Relaxed point defects in Cu2CdGeTe3Se (Cm)

Each is one defect in a periodic cell, named by the atoms that it adds and removes. Nearby atoms may have rearranged, and its site needn't be the most stable one. Unless it was free, the lattice is the bulk crystal's, which may come from another functional.

One Te vacancy (Cd8Cu16Ge8Se8Te23), relaxed in r2SCAN+rVV10:
63
Lattice="-8.5519 -8.5692 -0.0044 8.5519 -8.5692 0.0044 -25.5432 0 11.6695" pbc="T T T"
Cu 4.261 -10.835 0.049
Cu -0.022 -10.627 0.009
Cu -0.004 -6.517 0.029
Cu -4.315 -6.306 0.031
Cu 4.243 -6.311 0.006
Cu -4.276 -10.871 0.053
Cu -0.047 -2.026 0.061
Te -4.083 -8.582 1.213
Te 4.53 -8.545 1.221
Te 0.156 -12.866 1.277
Se -0.103 -8.579 1.271
Se -8.73 -8.514 1.279
Se -4.359 -4.283 1.341
Te 0.191 -4.278 1.276
Se -4.31 -12.9 1.367
Cd -6.507 -8.611 2.697
Cd 2.158 -8.605 2.701
Ge -6.246 -12.85 2.829
Ge -1.993 -8.638 2.809
Ge -6.281 -4.274 2.824
Cd -10.705 -12.669 2.904
Ge -10.558 -7.949 2.874
Cd -10.674 -4.919 2.93
Te -10.656 -2.221 4.343
Te -10.638 -15.119 4.433
Te -10.645 -10.239 4.379
Te -14.904 -6.357 4.412
Te -6.379 -6.356 4.407
Te -14.923 -10.808 4.453
Te -6.364 -10.811 4.458
Cu -12.795 -15.106 5.81
Cu -8.569 -10.775 5.751
Cu -17.115 -10.743 5.763
Cu -12.753 -10.564 5.766
Cu -17.057 -6.305 5.814
Cu -12.749 -1.973 5.777
Cu -13.138 -6.491 6.18
Cu -8.093 -6.232 6.222
Te -12.559 -12.818 6.991
Te -12.509 -4.241 7.015
Se -17.144 -12.744 7.14
Se -21.421 -8.555 7.116
Te -8.32 -8.578 7.085
Te -16.876 -8.546 7.059
Se -17.154 -4.236 7.053
Se -12.88 -8.601 7.168
Cd -14.925 -4.261 8.546
Cd -14.887 -12.81 8.608
Cd -19.222 -8.559 8.643
Ge -19.037 -4.281 8.606
Ge -19.029 -12.846 8.691
Ge -23.315 -8.552 8.671
Ge -14.795 -8.569 8.693
Cd -10.667 -8.558 8.682
Te -23.411 -15.056 10.27
Te -27.697 -10.848 10.287
Te -19.148 -10.813 10.322
Te -23.404 -10.614 10.3
Te -23.42 -6.495 10.281
Te -27.693 -6.301 10.33
Te -19.146 -6.287 10.283
Te -23.422 -2.03 10.353
Cu -25.552 -15.078 11.653

One interstitial H atom (Cd6Cu12Ge6HSe6Te18, charge +1), loosely relaxed in r2SCAN+rVV10:
49
Lattice="-4.2197 -8.5692 5.8391 4.2197 -8.5692 -5.8391 8.6083 -4.2846 5.8458" pbc="T T T"
Se 4.096 -8.267 -4.376
Te 6.365 -10.839 -1.34
Te 2.098 -10.57 -1.329
Te 2.097 -6.472 -1.34
Cu 4.263 -14.859 0.002
Cu 4.226 -10.815 0.043
Cu 8.518 -10.561 0.004
Cu 4.245 -6.308 0.018
H -0.291 -1.004 0.63
Te 0.158 -12.786 1.242
Te 8.696 -12.82 1.216
Te 4.435 -8.556 1.223
Se 4.141 -12.849 1.278
Se -0.131 -8.532 1.296
Se 8.419 -8.541 1.272
Te 0.132 -4.321 1.302
Se 4.152 -4.286 1.278
Ge 6.555 -17.096 2.827
Ge 2.256 -12.83 2.821
Cd 6.335 -12.835 2.794
Cd 2.08 -8.562 2.795
Ge 6.52 -8.564 2.801
Ge 2.276 -4.276 2.829
Cd 2.26 -17.161 2.875
Ge 10.668 -12.807 2.926
Te 6.425 -19.133 4.445
Te -1.987 -10.552 4.442
Te 6.381 -6.509 4.427
Te 6.441 -15.078 4.477
Te 2.148 -14.86 4.457
Te 2.193 -10.811 4.469
Te 6.454 -10.575 4.456
Te -2.106 -6.52 4.492
Te 2.181 -6.304 4.466
Cu 8.637 -6.765 5.452
Cu 8.552 -19.261 5.812
Cu 4.281 -15.099 5.826
Cu 4.324 -10.575 5.842
Cu 8.557 -14.828 5.87
Cu 0.095 -10.828 5.901
Cu 8.559 -10.818 5.854
Cu 4.283 -6.522 5.889
Te 4.504 -12.841 7.039
Te 0.272 -8.548 7.047
Se 4.22 -8.561 7.122
Cd 6.394 -17.101 8.619
Cd 2.161 -12.804 8.597
Ge 6.569 -12.799 8.649
Cd 6.365 -8.54 8.689

One interstitial H atom (Cd6Cu12Ge6HSe6Te18, charge -1), loosely relaxed in r2SCAN+rVV10:
49
Lattice="-4.2197 -8.5692 5.8391 4.2197 -8.5692 -5.8391 8.6083 -4.2846 5.8458" pbc="T T T"
Se 4.151 -8.616 -4.491
Ge 2.222 -8.567 -3.013
Te 6.343 -10.816 -1.378
Te 2.068 -10.583 -1.375
Te 2.114 -6.527 -1.381
Cu 4.192 -10.852 -0.005
Cu 8.458 -10.607 0.014
Cu 4.245 -6.313 0.017
Cu 4.21 -14.998 0.095
Te 0.176 -12.855 1.21
Te 8.745 -12.868 1.214
Te 4.434 -8.584 1.228
Te 0.205 -4.278 1.219
Se 4.125 -12.882 1.259
Se 8.432 -8.577 1.277
Se -0.089 -8.519 1.347
Se 4.149 -4.271 1.265
Te 4.67 -17.131 1.401
Cd 2.258 -17.152 2.71
Cd 6.356 -12.885 2.724
Ge 2.247 -12.837 2.831
Ge 6.537 -8.57 2.808
Ge -2.019 -8.546 2.844
Ge 2.276 -4.29 2.839
Cd 2.118 -8.558 2.865
Ge 7.251 -17.146 3.226
H 8.592 -17.147 4.076
Te 2.139 -14.894 4.437
Te 6.477 -10.627 4.414
Te 6.48 -6.528 4.432
Te 6.415 -19.26 4.527
Te 6.422 -15.028 4.522
Te 2.129 -10.832 4.509
Te -2.071 -10.582 4.473
Te -2.117 -6.535 4.488
Te 2.131 -6.292 4.516
Cu 4.245 -15.127 5.836
Cu 4.328 -10.632 5.774
Cu 4.323 -6.522 5.781
Cu 8.602 -6.297 5.843
Cu 8.555 -19.479 5.896
Cu 8.548 -14.805 5.909
Cu 8.58 -10.823 5.852
Cu 0.018 -10.714 5.968
Te 4.519 -12.861 7.047
Se 4.313 -8.578 6.975
Cd 6.435 -17.109 8.631
Cd 2.15 -12.84 8.583
Cd 6.444 -8.575 8.596

One interstitial H atom (Cd6Cu12Ge6HSe6Te18, atomic moments summing to 0.7 μB), relaxed in r2SCAN+rVV10:
49
Lattice="-4.2197 -8.5692 5.8391 4.2197 -8.5692 -5.8391 8.6083 -4.2846 5.8458" pbc="T T T"
Se 4.172 -8.655 -4.554
Ge 2.268 -8.595 -3.023
Te 6.403 -10.831 -1.385
Te 2.148 -10.608 -1.382
Te 2.139 -6.591 -1.33
Cu 4.171 -14.873 -0.018
Cu 4.272 -10.847 0.009
Cu 8.526 -10.597 -0.022
Cu 4.278 -6.306 0.018
Te 8.798 -12.854 1.209
Te 0.369 -12.665 1.221
Te 4.484 -8.577 1.218
Se 4.272 -12.863 1.29
H 11.296 -10.497 1.302
Se 8.458 -8.584 1.263
Se -0.105 -8.515 1.337
Te 0.163 -4.289 1.261
Se 4.174 -4.283 1.271
Cd 2.171 -17.142 2.79
Ge 6.573 -17.13 2.77
Cd 6.481 -12.871 2.805
Ge 2.401 -12.815 2.845
Cd 2.139 -8.575 2.804
Ge 6.576 -8.578 2.813
Ge 2.28 -4.29 2.813
Ge -2.024 -8.587 2.87
Te 6.41 -19.176 4.363
Te -2.083 -10.718 4.37
Te 6.47 -15.136 4.474
Te 2.197 -14.87 4.451
Te 2.214 -10.813 4.509
Te 6.477 -10.601 4.458
Te 6.457 -6.55 4.46
Te 2.142 -6.304 4.473
Te -2.284 -6.591 4.597
Cu 4.317 -15.127 5.848
Cu 8.604 -14.722 5.798
Cu 0.012 -10.838 5.811
Cu 4.294 -6.538 5.831
Cu 8.632 -6.361 5.796
Cu 8.587 -10.804 5.863
Cu 4.351 -10.578 5.869
Cu 8.286 -19.307 6.155
Te 4.555 -12.864 7.045
Te 0.259 -8.572 7.016
Se 4.279 -8.553 7.124
Cd 6.531 -17.349 8.49
Cd 2.191 -12.898 8.577
Cd 6.441 -8.647 8.717

One interstitial S atom (Cd6Cu12Ge6SSe6Te18, charge -2), loosely relaxed in r2SCAN+rVV10:
49
Lattice="-4.2197 -8.5692 5.8391 4.2197 -8.5692 -5.8391 8.6083 -4.2846 5.8458" pbc="T T T"
Se 4.033 -8.694 -4.572
Te 2.102 -10.639 -1.435
Te 6.43 -10.753 -1.337
Te 1.979 -6.527 -1.33
Cu 4.192 -6.16 -0.118
Cu 4.319 -14.85 0.045
Cu 4.23 -10.752 -0.046
Cu 8.546 -10.597 0.054
Cu -0.064 -6.616 0.249
Te 8.754 -12.912 1.148
Te 4.421 -8.438 1.064
Se 4.13 -12.783 1.223
Se 8.538 -8.524 1.196
Te 4.436 -17.104 1.251
Te 0.073 -12.918 1.269
Te 0.352 -4.217 1.291
Se 4.325 -4.225 1.27
Se 0.104 -8.831 1.355
Ge 6.549 -8.551 2.594
Cd 2.037 -17.144 2.716
Cd 6.375 -12.845 2.657
Ge 10.77 -12.847 2.83
Ge 2.234 -12.746 2.79
Ge 2.424 -4.158 2.787
Ge 6.478 -17.086 2.857
Cd 2.244 -8.631 2.859
Cd 10.597 -8.494 2.914
Cd 6.339 -4.38 2.968
Te 6.518 -10.538 4.178
Te 2.108 -14.853 4.33
Te 6.428 -15.02 4.448
Te 2.174 -6.248 4.391
Te 6.453 -19.144 4.486
Te -2.002 -10.508 4.461
Te 6.437 -6.698 4.499
Te 2.416 -10.833 4.585
Te -2.14 -6.621 4.764
Cu 4.218 -15.144 5.694
Cu 8.599 -15.026 5.815
Cu 0.162 -10.765 5.79
Cu 4.239 -6.621 5.811
Cu 8.653 -6.379 5.761
Cu 8.486 -19.476 5.983
Cu 4.549 -10.719 6.127
Te 4.339 -13.114 7.201
S 6.562 -10.722 7.19
Se 4.122 -8.53 7.213
Ge 6.638 -12.633 8.567
Cd 6.467 -8.711 8.775

One interstitial S atom (Cd6Cu12Ge6SSe6Te18), loosely relaxed in r2SCAN+rVV10:
49
Lattice="-4.2197 -8.5692 5.8391 4.2197 -8.5692 -5.8391 8.6083 -4.2846 5.8458" pbc="T T T"
Se 4.087 -8.56 -4.402
Cd 6.338 -8.565 -2.966
Ge 2.162 -8.57 -2.916
Te 2.16 -10.665 -1.377
Te 6.474 -10.784 -1.247
Te 2.046 -6.559 -1.222
Cu 4.219 -14.911 0.022
Cu 4.267 -10.841 0.037
Cu 8.577 -10.561 0.134
Cu 4.258 -6.256 0.064
Te 0.938 -3.94 0.954
Te 4.41 -17.158 1.239
Te 8.76 -12.868 1.249
Te 4.498 -8.558 1.215
Te 0.17 -12.977 1.289
Se 4.145 -12.882 1.265
Se -0.05 -8.859 1.263
Se 8.516 -8.533 1.354
Se 4.515 -4.262 1.365
S -0.543 -5.54 1.833
Cd 6.364 -12.932 2.726
Ge 6.476 -17.178 2.83
Ge 2.279 -12.85 2.835
Ge 6.583 -8.6 2.829
Ge -1.917 -8.543 2.791
Cd 2.135 -8.522 2.77
Cd 10.36 -17.19 2.879
Cd 10.688 -8.61 2.905
Ge 2.636 -4.166 2.904
Te 2.183 -10.799 4.447
Te 6.383 -10.679 4.374
Te -2.057 -10.549 4.433
Te 2.14 -6.25 4.428
Te 6.443 -19.179 4.513
Te 6.462 -15.15 4.454
Te 2.18 -14.853 4.503
Te -2.181 -6.626 4.585
Te 6.445 -6.633 4.562
Cu 4.325 -15.127 5.844
Cu 8.613 -15.118 5.812
Cu 8.382 -11.157 5.813
Cu 4.301 -10.6 5.849
Cu 4.231 -6.53 5.833
Cu 8.567 -6.094 5.799
Cu 8.515 -19.484 5.938
Cu 0.068 -10.859 5.864
Te 4.611 -12.861 7.051
Se 4.097 -8.572 7.089
Cd 2.434 -12.916 8.784

One interstitial S atom (Cd6Cu12Ge6SSe6Te18, charge -1, atomic moments summing to 0.8 μB), loosely relaxed in r2SCAN+rVV10:
49
Lattice="-4.2197 -8.5692 5.8391 4.2197 -8.5692 -5.8391 8.6083 -4.2846 5.8458" pbc="T T T"
Se 4.038 -8.649 -4.545
Te 6.415 -10.777 -1.359
Te 2.097 -10.659 -1.441
Te 1.994 -6.518 -1.362
Cu 4.224 -10.767 -0.056
Cu 4.181 -6.161 -0.099
Cu 4.308 -14.851 0.045
Cu 8.534 -10.61 0.019
Cu -0.09 -15.155 0.141
Cu -0.039 -6.678 0.221
Te 4.417 -8.45 1.046
Te 8.757 -12.906 1.155
Se 4.144 -12.786 1.235
Se 8.527 -8.532 1.165
Te 4.436 -17.102 1.258
Te 0.133 -12.89 1.297
Te 0.302 -4.232 1.265
Se 4.253 -4.226 1.292
Se 0.14 -8.833 1.415
Ge 6.547 -8.49 2.563
Cd 2.049 -17.128 2.745
Cd 6.389 -12.818 2.675
Ge -1.968 -8.387 2.744
Ge 10.762 -12.865 2.838
Ge 2.281 -12.77 2.82
Ge 2.357 -4.205 2.805
Ge 6.493 -17.079 2.857
Cd 2.307 -8.61 2.892
Cd 10.59 -8.492 2.862
Cd 6.283 -4.317 2.984
Te 6.519 -10.474 4.163
Te 6.459 -15.006 4.445
Te 2.116 -14.845 4.378
Te 2.187 -6.26 4.436
Te 6.468 -19.108 4.507
Te -2.02 -10.531 4.455
Te 6.447 -6.652 4.481
Te 2.366 -10.831 4.598
Te -2.13 -6.601 4.721
Cu 4.26 -15.131 5.693
Cu 8.603 -14.997 5.833
Cu 0.113 -10.774 5.823
Cu 4.281 -6.625 5.835
Cu 8.643 -6.343 5.782
Cu 4.525 -10.785 6.071
S 6.556 -10.839 7.089
Te 4.322 -13.122 7.236
Se 4.134 -8.559 7.193
Cd 6.446 -8.733 8.71

One interstitial Ag atom (AgCd6Cu12Ge6Se6Te18, charge +1), relaxed in r2SCAN+rVV10:
49
Lattice="-4.2197 -8.5692 5.8391 4.2197 -8.5692 -5.8391 8.6083 -4.2846 5.8458" pbc="T T T"
Se 4.087 -8.592 -4.55
Ge 2.207 -8.538 -3.001
Ag 4.157 -12.773 -1.623
Te 2.066 -10.572 -1.351
Te 6.465 -10.797 -1.35
Te 2.119 -6.533 -1.328
Cu 4.275 -14.862 0.015
Cu 4.274 -6.291 -0.001
Cu -0.026 -2.061 0.045
Cu 4.253 -10.773 0.066
Cu 8.577 -10.59 0.076
Cu -0.012 -6.552 0.067
Te 4.425 -17.122 1.218
Te 4.475 -8.534 1.242
Se 4.275 -4.259 1.227
Te 0.172 -12.875 1.252
Te 8.729 -12.859 1.259
Se -0.114 -8.591 1.301
Se 8.451 -8.568 1.32
Te 0.206 -4.297 1.285
Se 4.176 -12.843 1.385
Cd 2.071 -17.12 2.78
Ge 6.49 -17.124 2.837
Ge -2.009 -8.594 2.832
Cd 2.1 -8.593 2.78
Cd 10.65 -8.573 2.835
Ge 2.42 -4.261 2.787
Ge 2.238 -12.862 2.865
Cd 6.413 -12.838 2.868
Ge 6.558 -8.57 2.854
Te 2.241 -6.312 4.444
Te 6.45 -19.161 4.468
Te 6.443 -15.115 4.496
Te 2.194 -14.895 4.483
Te 2.191 -10.823 4.471
Te -2.104 -10.603 4.495
Te 6.478 -10.578 4.516
Te -2.148 -6.561 4.49
Te 6.461 -6.542 4.49
Cu 0.049 -10.8 5.824
Cu 4.317 -10.646 5.846
Cu 8.548 -19.41 5.897
Cu 4.309 -15.134 5.87
Cu 8.549 -14.911 5.904
Cu 4.334 -6.53 5.871
Te 4.528 -12.875 7.075
Se 4.107 -8.589 7.051
Cd 6.167 -8.58 8.6
Cd 2.203 -12.862 8.658

One interstitial Ag atom (AgCd6Cu12Ge6Se6Te18, charge -1), relaxed in r2SCAN+rVV10:
49
Lattice="-4.2197 -8.5692 5.8391 4.2197 -8.5692 -5.8391 8.6083 -4.2846 5.8458" pbc="T T T"
Se 4.09 -8.571 -4.499
Ge 2.192 -8.553 -2.971
Te 6.424 -10.763 -1.359
Te 2.199 -10.618 -1.384
Te 2.141 -6.511 -1.343
Cu 4.242 -14.895 -0.11
Cu 4.307 -10.804 0.033
Cu 8.532 -10.591 0.032
Cu 4.315 -6.301 -0.043
Cu 0.003 -6.561 0.064
Se 4.191 -12.864 1.222
Se 0.022 -8.665 1.201
Te 4.502 -8.535 1.216
Se 4.332 -4.291 1.213
Te 0.092 -4.213 1.171
Te 0.147 -12.805 1.284
Te 8.725 -12.847 1.259
Se 8.501 -8.568 1.292
Ge 2.365 -4.219 2.749
Cd 2.141 -17.155 2.757
Ge 6.535 -17.126 2.816
Ge 2.305 -12.84 2.794
Cd 6.345 -12.841 2.775
Cd 2.203 -8.55 2.782
Ge 6.587 -8.572 2.827
Cd 10.64 -8.539 2.863
Ag 0.011 -6.437 2.91
Te 2.217 -14.905 4.4
Te 2.201 -10.793 4.43
Te 6.429 -19.159 4.47
Te 6.45 -15.079 4.461
Te -2.099 -10.628 4.546
Te 6.492 -10.626 4.467
Te 6.418 -6.517 4.453
Te 2.32 -6.283 4.537
Te -2.284 -6.548 4.595
Cu 8.637 -14.968 5.724
Cu 4.314 -15.131 5.839
Cu 0.077 -10.833 5.838
Cu 4.331 -10.634 5.803
Cu 8.532 -6.186 5.774
Cu 8.405 -19.358 6.042
Cu 4.425 -6.595 6.017
Te 4.425 -12.875 7.034
Te 0.243 -8.57 7.023
Se 4.25 -8.653 7.145
Ge 6.576 -12.903 8.633
Cd 2.189 -12.832 8.644
Cd 6.399 -8.597 8.688

One interstitial Ag atom (AgCd6Cu12Ge6Se6Te18, atomic moments summing to 0.7 μB), relaxed in r2SCAN+rVV10:
49
Lattice="-4.2197 -8.5692 5.8391 4.2197 -8.5692 -5.8391 8.6083 -4.2846 5.8458" pbc="T T T"
Se 4.1 -8.571 -4.503
Ge 2.2 -8.554 -2.981
Te 6.42 -10.773 -1.369
Te 2.193 -10.608 -1.384
Te 2.131 -6.529 -1.338
Cu 4.246 -14.89 -0.119
Cu 4.299 -10.827 0.027
Cu 8.528 -10.592 0.025
Cu 4.293 -6.298 -0.021
Cu 0.002 -6.558 0.09
Se 4.19 -12.875 1.236
Se -0.039 -8.675 1.219
Te 4.505 -8.554 1.209
Se 4.274 -4.284 1.24
Te 0.178 -4.197 1.177
Te 0.16 -12.817 1.272
Te 8.731 -12.839 1.259
Se 8.483 -8.576 1.296
Cd 2.153 -17.126 2.765
Ge 6.539 -17.128 2.811
Ge 2.303 -12.846 2.796
Cd 6.355 -12.837 2.791
Cd 2.189 -8.573 2.772
Ge 6.58 -8.574 2.829
Cd 10.644 -8.564 2.848
Ge 2.365 -4.216 2.785
Ag -0.001 -6.435 2.91
Te 2.207 -14.881 4.432
Te 2.198 -10.811 4.438
Te 6.422 -19.156 4.457
Te 6.445 -15.099 4.457
Te -2.084 -10.621 4.51
Te 6.498 -10.603 4.482
Te 6.432 -6.528 4.456
Te 2.327 -6.272 4.518
Te -2.283 -6.547 4.583
Cu 8.63 -14.971 5.723
Cu 4.316 -15.137 5.848
Cu 0.069 -10.834 5.838
Cu 4.33 -10.628 5.806
Cu 8.555 -6.179 5.76
Cu 8.396 -19.364 6.025
Cu 4.429 -6.579 6.011
Te 4.46 -12.874 7.028
Te 0.257 -8.563 7.013
Se 4.244 -8.639 7.138
Ge 6.56 -12.892 8.649
Cd 2.192 -12.839 8.635
Cd 6.414 -8.578 8.668

One interstitial Li atom (Cd6Cu12Ge6LiSe6Te18, charge -1, atomic moments summing to 1.4 μB), loosely relaxed in r2SCAN+rVV10:
49
Lattice="-4.2197 -8.5692 5.8391 4.2197 -8.5692 -5.8391 8.6083 -4.2846 5.8458" pbc="T T T"
Se 4.077 -8.551 -4.539
Ge 2.185 -8.551 -3.002
Te 6.428 -10.778 -1.352
Te 2.169 -10.585 -1.375
Te 2.158 -6.515 -1.375
Cu 4.249 -14.906 -0.039
Cu 4.291 -10.816 0.015
Cu 0.028 -10.571 -0.032
Cu 8.55 -10.584 0.017
Cu 4.322 -6.317 -0.045
Se 4.191 -12.86 1.246
Te 8.713 -12.848 1.231
Te 4.53 -8.551 1.192
Se 4.28 -4.301 1.212
Te 0.175 -12.778 1.263
Se 8.495 -8.555 1.29
Se 0.026 -8.528 1.258
Te 0.083 -4.258 1.266
Cd 2.094 -17.183 2.752
Ge 6.529 -17.126 2.839
Ge 2.3 -12.857 2.805
Cd 6.355 -12.85 2.793
Ge -2.04 -8.648 2.822
Cd 2.242 -8.629 2.756
Ge 6.59 -8.554 2.824
Li 0.018 -6.499 2.843
Ge 2.354 -4.274 2.796
Te 2.22 -14.921 4.389
Te 2.209 -10.824 4.44
Te 6.458 -19.172 4.476
Te 6.476 -15.079 4.488
Te 6.479 -10.599 4.457
Te -2.18 -6.515 4.538
Te 6.44 -6.521 4.472
Te 2.23 -6.396 4.496
Te -2.106 -10.667 4.587
Cu 4.312 -15.113 5.83
Cu 0.088 -10.821 5.848
Cu 8.615 -10.774 5.833
Cu 4.332 -10.601 5.822
Cu 4.355 -6.566 5.924
Cu 8.535 -6.274 5.859
Cu 8.508 -19.326 5.966
Te 4.442 -12.856 7.024
Te 0.228 -8.579 7.058
Se 4.218 -8.601 7.141
Cd 2.169 -12.849 8.629
Cd 6.439 -17.101 8.681
Cd 6.352 -8.561 8.69

One interstitial Li atom (Cd12Cu24Ge12LiSe12Te36, charge +1), relaxed in r2SCAN+rVV10:
97
Lattice="-12.8842 0 -5.848 -0.1126 8.5692 -11.6827 -0.1126 -8.5692 -11.6827" pbc="T T T"
Cd -10.996 0.042 -26.428
Te -10.915 -2.245 -24.755
Te -10.911 2.272 -24.74
Cu -8.788 2.033 -23.356
Cu -8.792 -2.024 -23.347
Te -12.863 0.037 -22.132
Se -8.875 0.006 -22.075
Te -4.299 -0.006 -22.148
Se -0.313 -0.009 -22.092
Cd -6.659 0.009 -20.573
Ge -2.2 0.012 -20.567
Cd -10.927 4.294 -20.579
Cd -10.904 -4.278 -20.539
Ge -10.766 0.002 -20.544
Te -10.868 -6.544 -18.896
Te -6.588 -2.248 -18.9
Te -10.865 -2.017 -18.889
Te -2.311 -2.041 -18.906
Te -10.87 2.037 -18.905
Te -2.309 2.022 -18.899
Te -6.567 2.261 -18.904
Te -10.867 6.545 -18.899
Cu -8.722 2.236 -17.552
Cu -8.735 -6.318 -17.522
Cu -8.732 -2.257 -17.517
Cu -0.176 -2.197 -17.456
Cu -4.461 -2.041 -17.512
Cu -4.448 2.023 -17.515
Cu -0.18 2.269 -17.534
Cu -8.72 6.328 -17.549
Te -12.807 -4.287 -16.305
Te -4.268 -4.29 -16.303
Te -8.527 -0.003 -16.312
Te -12.809 4.283 -16.251
Se -8.76 4.281 -16.299
Te -4.227 4.282 -16.322
Se -8.816 -4.288 -16.245
Se -0.255 -4.289 -16.208
Se -4.542 -0.005 -16.239
Se -0.258 4.281 -16.235
Ge -10.613 4.289 -14.75
Ge -10.71 -4.282 -14.72
Cd -6.622 -4.279 -14.715
Ge -2.199 -4.284 -14.695
Cd -10.884 -0.025 -14.749
Ge -6.443 -0.012 -14.715
Cd -2.345 0.012 -14.711
Cd -6.566 4.295 -14.737
Ge -2.154 4.289 -14.71
Te -6.533 -6.538 -13.053
Te -10.802 -2.26 -13.066
Te -2.257 -2.253 -13.058
Te -6.558 2.026 -13.083
Te -10.8 2.256 -13.068
Te -2.255 6.311 -13.054
Te -6.55 6.556 -13.073
Te -2.252 -6.309 -13.047
Te -6.526 -2.023 -13.049
Te -2.252 2.271 -13.049
Cu -0.125 -6.538 -11.667
Cu -4.403 -6.32 -11.676
Cu -4.398 -2.262 -11.672
Cu -8.677 -2.038 -11.682
Cu -0.131 -2.039 -11.673
Cu -8.68 2.021 -11.664
Cu -0.125 2.048 -11.663
Cu -4.424 2.224 -11.715
Cu -4.416 6.336 -11.707
Cu -0.128 6.516 -11.666
Te -8.462 -4.286 -10.465
Te -12.753 -0.042 -10.453
Te -4.188 -0.003 -10.471
Te -8.481 4.282 -10.471
Se -4.583 4.279 -10.477
Se -4.479 -4.291 -10.395
Se -8.765 -0.013 -10.398
Se -0.203 0.002 -10.411
Cd -2.471 4.292 -8.975
Ge -6.375 -4.282 -8.872
Cd -2.274 -4.277 -8.88
Ge -10.655 0.004 -8.865
Cd -6.55 0.008 -8.899
Ge -2.091 -0.006 -8.887
Ge -6.417 4.286 -8.857
Li -0.167 4.288 -7.287
Te -6.462 -2.249 -7.233
Te -2.193 -2.012 -7.212
Te -2.205 2.049 -7.231
Te -6.472 2.255 -7.214
Cu -0.063 -2.276 -5.85
Cu -4.341 -2.032 -5.841
Cu -4.347 2.03 -5.826
Cu -0.072 2.191 -5.781
Te -8.416 -0.003 -4.629
Se -4.43 -0.006 -4.556
Ge -6.331 0.018 -3.033
Cd -2.233 0.005 -3.03

One interstitial Na atom (Cd6Cu12Ge6NaSe6Te18, charge -1), loosely relaxed in r2SCAN+rVV10:
49
Lattice="-4.2197 -8.5692 5.8391 4.2197 -8.5692 -5.8391 8.6083 -4.2846 5.8458" pbc="T T T"
Se 4.107 -8.59 -4.537
Cd 6.226 -8.582 -2.952
Te 2.155 -10.638 -1.363
Te 2.148 -6.571 -1.368
Te 6.368 -10.849 -1.326
Cu 4.202 -14.863 -0.001
Cu 4.264 -6.319 0.041
Cu -0.039 -15.105 0.084
Cu 4.247 -10.86 0.09
Cu 8.475 -10.676 0.08
Cu -0.009 -10.585 0.122
Te 0.405 -4.252 1.103
Se 4.186 -12.886 1.336
Te 8.659 -12.92 1.288
Te 4.419 -8.581 1.259
Se 8.36 -8.599 1.274
Se -0.072 -8.516 1.31
Se 4.264 -4.286 1.298
Te 0.166 -12.856 1.396
Ge 6.298 -17.108 2.633
Cd -1.86 -4.264 2.575
Ge 10.787 -12.881 2.816
Cd 10.517 -8.635 2.787
Ge -2.013 -8.539 2.8
Cd 6.37 -12.906 2.899
Ge 2.321 -12.842 2.918
Cd 2.097 -8.561 2.859
Ge 6.51 -8.56 2.853
Ge 2.371 -4.301 2.852
Na 8.612 -17.11 4.235
Te -2.14 -10.633 4.359
Te -2.118 -6.461 4.404
Te 6.384 -19.158 4.546
Te 2.195 -14.898 4.532
Te 6.472 -10.603 4.469
Te 6.441 -6.515 4.472
Te 2.171 -6.323 4.531
Te 6.401 -15.085 4.591
Te 2.188 -10.784 4.55
Cu -0.038 -10.89 5.769
Cu 8.603 -10.817 5.83
Cu 8.587 -6.259 5.792
Cu 4.355 -10.56 5.868
Cu 4.322 -6.579 5.885
Cu 4.28 -15.078 5.97
Te -0.155 -8.604 6.914
Te 4.488 -12.798 7.108
Se 4.412 -8.573 7.164
Cd 2.198 -12.79 8.721

One interstitial Na atom (Cd6Cu12Ge6NaSe6Te18, atomic moments summing to 0.7 μB), relaxed in r2SCAN+rVV10:
49
Lattice="-4.2197 -8.5692 5.8391 4.2197 -8.5692 -5.8391 8.6083 -4.2846 5.8458" pbc="T T T"
Se 4.094 -8.575 -4.549
Ge 2.211 -8.55 -3.001
Cd 6.258 -8.603 -3.008
Na 4.209 -12.845 -1.558
Te 2.114 -10.603 -1.364
Te 6.416 -10.767 -1.276
Te 2.115 -6.532 -1.337
Cu 4.301 -6.313 -0.075
Cu 4.246 -14.998 0.135
Cu 8.551 -10.577 0.085
Cu 4.247 -10.719 0.166
Te 0.161 -12.864 1.24
Te 8.737 -12.856 1.249
Te 0.094 -4.277 1.237
Se 4.374 -4.286 1.157
Te 4.384 -17.231 1.282
Se 4.163 -12.863 1.343
Se -0.103 -8.568 1.272
Te 4.451 -8.476 1.279
Se 8.454 -8.541 1.334
Ge 2.456 -4.258 2.734
Ge 2.235 -12.857 2.841
Cd 6.4 -12.855 2.826
Ge -1.989 -8.569 2.822
Cd 2.079 -8.527 2.796
Ge 6.473 -17.148 2.854
Ge 6.546 -8.543 2.854
Te 2.234 -14.901 4.442
Te 2.202 -10.797 4.415
Te 6.442 -19.174 4.5
Te 6.454 -15.108 4.49
Te -2.111 -10.581 4.493
Te 6.458 -10.595 4.464
Te -2.121 -6.523 4.472
Te 6.434 -6.519 4.493
Te 2.187 -6.345 4.514
Cu 0.064 -10.827 5.77
Cu 4.312 -10.646 5.816
Cu 8.569 -19.395 5.879
Cu 4.325 -15.1 5.883
Cu 8.586 -14.9 5.875
Cu 8.57 -10.81 5.875
Cu 4.306 -6.532 5.887
Cu 8.563 -6.319 5.868
Te 4.53 -12.849 7.084
Se 4.076 -8.606 7.058
Cd 6.201 -8.565 8.508
Cd 6.43 -17.127 8.683
Cd 2.2 -12.851 8.656
